Relaxed surfaces of Sc2Si3 (Cmcm)

Miller indices refer to the conventional cell with roughly a = 4.0 Å, b = 24.2 Å, c = 3.7 Å. A slab's termination, or an adsorbate's site, needn't be the most stable one. Unless it was free, the lattice is the bulk crystal's, which may come from another functional.

A (131) slab with N added as an adsorbate (1 N, 12 Sc and 18 Si atoms), relaxed in RPBE with the first 15 atoms held:
31
Lattice="5.4334 0 0 1.3096 12.7568 0 0 0 21.1028" pbc="T T F"
Si 3.413 3.411 6.135
Si 3.621 12.198 6.134
Si 2.161 8.511 6.355
Sc 0.626 4.04 6.488
Si 1.854 10.789 6.725
Si 1.975 1.665 6.82
Sc 4.756 0.642 6.857
Si 6.003 6.843 6.992
Sc 4.674 9.687 6.985
Sc 3.306 6.12 7.082
Si 0.783 2.55 8.803
Si 6.288 11.322 8.861
Sc 3.468 3.163 8.959
Si 4.81 7.63 8.981
Sc 3.474 12.459 9.215
Sc 2.015 8.754 9.385
Si 4.837 0.764 9.558
Sc 0.704 5.311 9.617
Si 4.635 9.854 9.719
Si 3.38 5.916 9.777
Sc 1.099 2.385 11.48
Si 3.69 1.114 11.619
N 3.176 2.764 11.592
Sc 6.179 11.414 11.611
Si 2.146 6.88 11.695
Sc 4.836 7.815 11.734
Si 3.553 10.347 11.815
Sc 3.538 4.62 12.181
Si 3.215 12.565 12.361
Si 0.757 5.179 12.494
Si 1.82 9.011 12.585

A (131) slab with N added as an adsorbate (1 N, 12 Sc and 18 Si atoms), relaxed in RPBE with the first 15 atoms held:
31
Lattice="5.4334 0 0 1.3096 12.7568 0 0 0 21.1028" pbc="T T F"
Si 3.413 3.411 6.135
Si 3.621 12.198 6.134
Si 2.161 8.511 6.355
Sc 0.626 4.04 6.488
Si 1.854 10.789 6.725
Si 1.975 1.665 6.82
Sc 4.756 0.642 6.857
Si 6.003 6.843 6.992
Sc 4.674 9.687 6.985
Sc 3.306 6.12 7.082
Si 0.783 2.55 8.803
Si 6.288 11.322 8.861
Sc 3.468 3.163 8.959
Si 4.81 7.63 8.981
Sc 3.474 12.459 9.215
Sc 2.022 8.712 9.385
Si 4.839 0.784 9.603
Sc 0.71 5.285 9.575
Si 4.657 9.848 9.726
Si 3.4 5.849 9.808
Si 3.604 1.484 11.507
Sc 6.224 11.474 11.604
Sc 0.868 2.327 11.658
Si 2.135 6.808 11.663
Sc 4.809 7.771 11.752
Si 3.577 10.359 11.804
Sc 3.309 4.365 12.214
Si 3.34 12.618 12.284
Si 0.566 5.154 12.522
Si 1.847 8.97 12.549
N 1.538 3.757 12.98

A (131) slab (12 Sc and 18 Si atoms), relaxed in RPBE with the first 15 atoms held:
30
Lattice="5.4334 0 0 1.3096 12.7568 0 0 0 21.1028" pbc="T T F"
Si 3.413 3.411 6.135
Si 3.621 12.198 6.134
Si 2.161 8.511 6.355
Sc 0.626 4.04 6.488
Si 1.854 10.789 6.725
Si 1.975 1.665 6.82
Sc 4.756 0.642 6.857
Si 6.003 6.843 6.992
Sc 4.674 9.687 6.985
Sc 3.306 6.12 7.082
Si 0.783 2.55 8.803
Si 6.288 11.322 8.861
Sc 3.468 3.163 8.959
Si 4.81 7.63 8.981
Sc 3.474 12.459 9.215
Sc 2.024 8.714 9.381
Si 4.819 0.785 9.618
Sc 0.721 5.253 9.644
Si 4.645 9.854 9.739
Si 3.408 5.861 9.797
Sc 0.886 2.286 11.523
Si 3.618 1.563 11.599
Sc 6.259 11.485 11.614
Sc 4.872 7.776 11.742
Si 2.216 6.751 11.774
Si 3.64 10.372 11.876
Sc 3.575 4.377 12.107
Si 3.347 12.651 12.256
Si 0.789 4.996 12.467
Si 1.879 8.966 12.49

A (131) slab (16 Sc and 24 Si atoms), relaxed in r2SCAN:
40
Lattice="5.3819 0 0 1.3049 12.6087 0 0 0 23.5988" pbc="T T F"
Si 3.363 3.364 7.359
Si 3.607 12.052 7.361
Si 2.132 8.405 7.621
Sc 0.614 3.98 7.729
Si 1.894 10.656 8.005
Sc 4.725 0.629 8.077
Si 1.967 1.634 8.074
Sc 4.657 9.548 8.228
Sc 3.27 6.034 8.345
Si 5.936 6.759 8.273
Si 0.755 2.509 10.026
Si 6.24 11.199 10.069
Sc 3.412 3.113 10.152
Si 4.756 7.501 10.244
Sc 3.446 12.275 10.427
Sc 2.037 8.642 10.618
Si 4.768 0.757 10.825
Sc 0.708 5.192 10.836
Si 4.712 9.694 10.909
Si 3.39 5.721 11.031
Si 3.459 1.72 12.568
Si 3.442 10.355 12.69
Sc 0.759 2.248 12.763
Si 2.081 6.683 12.774
Sc 6.117 11.407 12.981
Sc 4.708 7.774 13.171
Sc 3.437 4.328 13.447
Si 3.399 12.549 13.354
Si 1.914 8.85 13.53
Si 0.712 4.931 13.573
Si 0.914 0.681 15.326
Sc 3.579 1.406 15.253
Sc 3.497 10.501 15.37
Si 4.883 5.807 15.525
Sc 2.124 6.812 15.522
Si 6.26 9.393 15.594
Sc 0.853 3.46 15.87
Si 6.022 11.644 15.977
Si 3.486 4.076 16.24
Si 4.547 7.998 16.238

A (111) slab (16 Sc and 24 Si atoms), relaxed in r2SCAN with the first 15 atoms held:
40
Lattice="5.3819 0 0 -1.359 12.0207 0 0 0 25.0415" pbc="T T F"
Sc 0.72 6.503 10.431
Si 3.411 7.039 10.491
Si 3.411 11.96 11.046
Sc 2.079 0.992 11.164
Si 4.77 2.2 11.3
Si 2.079 8.315 11.989
Sc -0.612 9.523 12.125
Si 2.079 10.575 12.244
Si 3.438 3.475 12.798
Sc 0.747 4.012 12.858
Sc 3.438 6.202 13.105
Si 0.747 6.738 13.165
Si 0.747 11.659 13.72
Sc 4.797 0.691 13.838
Si 2.106 1.898 13.974
Si 3.378 3.949 7.379
Sc 0.614 4.689 7.65
Sc 3.3 6.71 7.835
Si 0.681 7.477 7.759
Si 2.265 0.138 8.182
Si 1.965 2.431 8.44
Sc 4.717 1.463 8.651
Si -0.71 8.677 9.191
Si -0.717 11 9.319
Sc 1.969 9.804 9.52
Si 0.755 3.712 10.15
Sc 3.406 4.331 10.178
Si -0.614 8.041 14.611
Sc 2.038 9.225 14.762
Si -0.715 10.323 14.884
Sc 3.556 3.71 15.501
Si 0.895 3.061 15.717
Sc 0.834 5.924 15.76
Si 3.555 6.513 16.043
Sc 2.158 0.363 16.339
Si 4.728 1.595 16.739
Si 3.544 11.335 16.691
Sc -0.607 8.888 17.207
Si 2.05 7.782 17.363
Si 1.921 10.054 17.695

A (101) slab (32 Sc and 48 Si atoms), relaxed in r2SCAN with the first 30 atoms held:
80
Lattice="5.3819 0 0 0 23.8903 0 0 0 25.6633" pbc="T T F"
Si 3.33 0.621 11.486
Sc 0.639 1.68 11.486
Si 3.33 2.895 11.486
Si 0.639 9.05 11.486
Sc 3.33 10.265 11.486
Si 0.639 11.324 11.486
Si 0.639 16.276 11.486
Sc 3.33 16.816 11.486
Sc 0.639 19.019 11.486
Si 3.33 19.559 11.486
Si 4.662 4.331 12.832
Sc 1.971 4.871 12.832
Sc 4.662 7.074 12.832
Si 1.971 7.614 12.832
Si 1.971 12.566 12.832
Sc 4.662 13.625 12.832
Si 1.971 14.841 12.832
Si 4.662 20.995 12.832
Sc 1.971 22.21 12.832
Si 4.662 23.269 12.832
Si 0.612 0.621 14.177
Sc 3.303 1.68 14.177
Si 0.612 2.895 14.177
Si 3.303 9.05 14.177
Sc 0.612 10.265 14.177
Si 3.303 11.324 14.177
Si 3.303 16.276 14.177
Sc 0.612 16.816 14.177
Sc 3.303 19.019 14.177
Si 0.612 19.559 14.177
Si 1.808 12.479 7.357
Si 1.932 14.774 7.424
Sc 4.66 13.69 7.711
Si 3.432 11.316 8.492
Si 3.438 16.159 8.614
Si 0.48 0.546 8.659
Si 0.607 2.843 8.742
Si 3.261 9.045 8.701
Si 0.677 19.65 8.714
Sc 0.735 16.811 8.843
Sc 3.432 18.962 8.859
Sc 3.334 1.767 9.011
Sc 0.69 10.315 8.965
Si 2.096 4.259 9.926
Si 4.815 7.708 9.88
Si 2.05 23.335 9.919
Si 2.053 21.016 10.002
Sc 4.77 4.873 10.148
Sc 2.094 7.086 10.171
Si 4.558 12.517 10.177
Sc 1.93 13.617 10.178
Si 4.664 14.814 10.202
Sc 4.758 22.152 10.223
Sc 1.868 13.649 15.446
Si 1.959 4.283 15.503
Sc 4.616 4.896 15.526
Sc 1.937 7.046 15.527
Si 4.673 7.685 15.489
Si 1.974 21.024 15.468
Sc 4.694 22.226 15.497
Si 2.049 23.318 15.511
Si 4.578 14.799 15.657
Si 4.559 12.478 15.783
Sc 3.259 10.087 16.725
Sc 0.547 1.735 16.786
Sc 3.21 16.864 16.805
Sc 0.526 19.007 16.822
Si 0.575 16.176 16.94
Si 3.236 2.872 17.009
Si 0.507 9.147 17.036
Si 0.804 11.454 17.037
Si 3.208 19.662 17.043
Si 3.268 0.564 17.131
Sc 1.99 22.12 17.971
Sc 1.843 4.973 18.108
Sc 4.538 7.002 18.088
Si 4.713 21.04 18.245
Si 4.61 4.228 18.294
Si 1.92 7.76 18.263
Si 4.853 23.333 18.35

A (151) slab (20 Sc and 30 Si atoms), relaxed in r2SCAN:
50
Lattice="5.3819 0 0 -1.4131 13.7091 0 0 0 26.1463" pbc="T T F"
Si 0.127 9.841 7.121
Si 3.33 0.148 7.526
Sc 3.149 11.244 7.649
Si 0.479 12.005 7.949
Sc 0.589 0.7 8.001
Si 2.217 5.068 8.718
Si 3.885 8.777 8.694
Sc 3.309 2.603 8.954
Si 0.609 3.33 9.048
Sc -0.567 6.069 9.457
Si 2.174 7.225 9.518
Sc 0.812 9.716 9.921
Si -0.716 12.546 9.979
Sc 1.972 13.058 10.212
Si 3.435 10.497 10.347
Si 4.785 3.662 11.085
Sc 0.715 1.273 11.272
Si 3.402 1.763 11.541
Si 0.923 7.29 11.523
Sc 2.108 4.696 11.657
Si -0.574 5.673 12.165
Sc 3.514 8.254 12.176
Si 2.106 11.169 12.259
Sc -0.598 11.669 12.553
Si 0.791 9.24 12.713
Si 2.09 2.334 13.434
Sc 2.065 13.614 13.594
Si 0.774 0.405 13.888
Sc 4.748 3.319 13.97
Si 3.454 5.901 13.982
Sc 0.773 6.877 14.489
Si 1.958 4.284 14.624
Si -0.522 9.811 14.605
Sc 2.165 10.301 14.874
Si 3.477 7.911 15.061
Si 4.827 1.077 15.799
Sc -0.505 12.225 15.934
Sc 2.068 1.857 16.225
Si 2.183 12.737 16.167
Si 0.706 4.349 16.628
Sc 3.447 5.505 16.689
Si 2.271 8.244 17.098
Sc -0.429 8.971 17.192
Si 0.663 6.506 17.429
Si 4.377 2.797 17.452
Sc 2.291 10.874 18.145
Si 0.988 13.278 18.197
Sc 5.113 0.33 18.497
Si -0.449 11.426 18.62
Si 2.753 1.732 19.025

A (010) slab (16 Sc and 24 Si atoms), relaxed in r2SCAN with the first 20 atoms held:
40
Lattice="7.6493 0 0 3.8247 7.5729 0 0 0 26.8452" pbc="T T F"
Si 3.825 0.947 10.966
Si 7.649 0.947 10.966
Si 3.825 4.733 10.966
Si 7.649 4.733 10.966
Si 3.825 2.84 12.402
Si 7.649 2.84 12.402
Si 3.825 6.626 12.402
Si 7.649 6.626 12.402
Sc 1.912 0.947 12.942
Sc 5.737 0.947 12.942
Sc 5.737 4.733 12.942
Sc 9.562 4.733 12.942
Sc 3.825 2.84 15.145
Sc 7.649 2.84 15.145
Sc 3.825 6.626 15.145
Sc 7.649 6.626 15.145
Si 1.912 0.947 15.685
Si 5.737 0.947 15.685
Si 5.737 4.733 15.685
Si 9.562 4.733 15.685
Si 4.539 2.84 7.557
Si 6.935 2.84 7.557
Si 3.813 0.883 8.646
Si 7.661 0.883 8.646
Si 3.813 4.797 8.646
Si 7.661 4.797 8.646
Sc 9.562 6.596 9.824
Sc 5.737 6.656 9.824
Sc 1.912 2.84 9.945
Sc 5.737 2.84 10.12
Si 5.737 6.625 17.105
Si 9.562 6.627 17.105
Si 1.912 2.84 17.322
Si 5.737 2.84 17.316
Sc 3.824 0.813 18.046
Sc 7.65 0.813 18.046
Sc 3.824 4.867 18.046
Sc 7.65 4.867 18.046
Si 5.737 6.625 19.368
Si 9.562 6.628 19.368
